Relaxed crystal structures

LiCaFeF6 (P312), relaxed in r2SCAN:
{"group": "P312", "cell": {"a": 5.106, "c": 4.91}, "sites": [["Ca", "1a", 0, 0, 0], ["Li", "1d", "1/3", "2/3", 0.5], ["Fe", "1f", "2/3", "1/3", 0.5], ["F", "6l", 0.3615, 0.0109, 0.2791]]}

CaFe2F6 (P-31m), relaxed in r2SCAN:
{"group": "P-31m", "cell": {"a": 5.278, "c": 4.982}, "sites": [["Ca", "1a", 0, 0, 0], ["Fe", "2d", "1/3", "2/3", 0.5], ["F", "6k", 0.3479, 0, 0.27]]}

CaMgFeF6 (P312), relaxed in r2SCAN:
{"group": "P312", "cell": {"a": 5.276, "c": 4.83}, "sites": [["Ca", "1a", 0, 0, 0], ["Mg", "1d", "1/3", "2/3", 0.5], ["Fe", "1f", "2/3", "1/3", 0.5], ["F", "6l", 0.3448, -0.0118, 0.2764]]}

Ca2FeF6 (Immm), relaxed in r2SCAN:
{"group": "Immm", "cell": {"a": 3.76, "b": 5.295, "c": 11.272}, "sites": [["Ca", "4i", 0, 0, 0.3359], ["Fe", "2a", 0, 0, 0], ["F", "4h", 0, 0.2675, 0.5], ["F", "8l", 0, 0.2413, 0.1611]]}

SrCaFeF6 (Imm2), relaxed in r2SCAN:
{"group": "Imm2", "cell": {"a": 3.856, "b": 5.442, "c": 11.448}, "sites": [["Fe", "2a", 0, 0, 0], ["Ca", "2a", 0, 0, 0.3384], ["Sr", "2a", 0, 0, 0.665], ["F", "4d", 0, 0.2742, 0.4957], ["F", "4d", 0, 0.2276, 0.161], ["F", "4d", 0, 0.2483, 0.8451]]}

Ca2FeF6 (P-3m1), relaxed in r2SCAN:
{"group": "P-3m1", "cell": {"a": 3.773, "c": 9.121}, "sites": [["Fe", "1a", 0, 0, 0], ["Ca", "2d", "1/3", "2/3", 0.324], ["F", "2d", "1/3", "2/3", 0.0695], ["F", "2c", 0, 0, 0.2338], ["F", "2d", "1/3", "2/3", 0.5865]]}

CaFe2Cl6 (P-31m), relaxed in r2SCAN:
{"group": "P-31m", "cell": {"a": 6.312, "c": 6.018}, "sites": [["Ca", "1a", 0, 0, 0], ["Fe", "2d", "1/3", "2/3", 0.5], ["Cl", "6k", 0.355, 0, 0.2676]]}
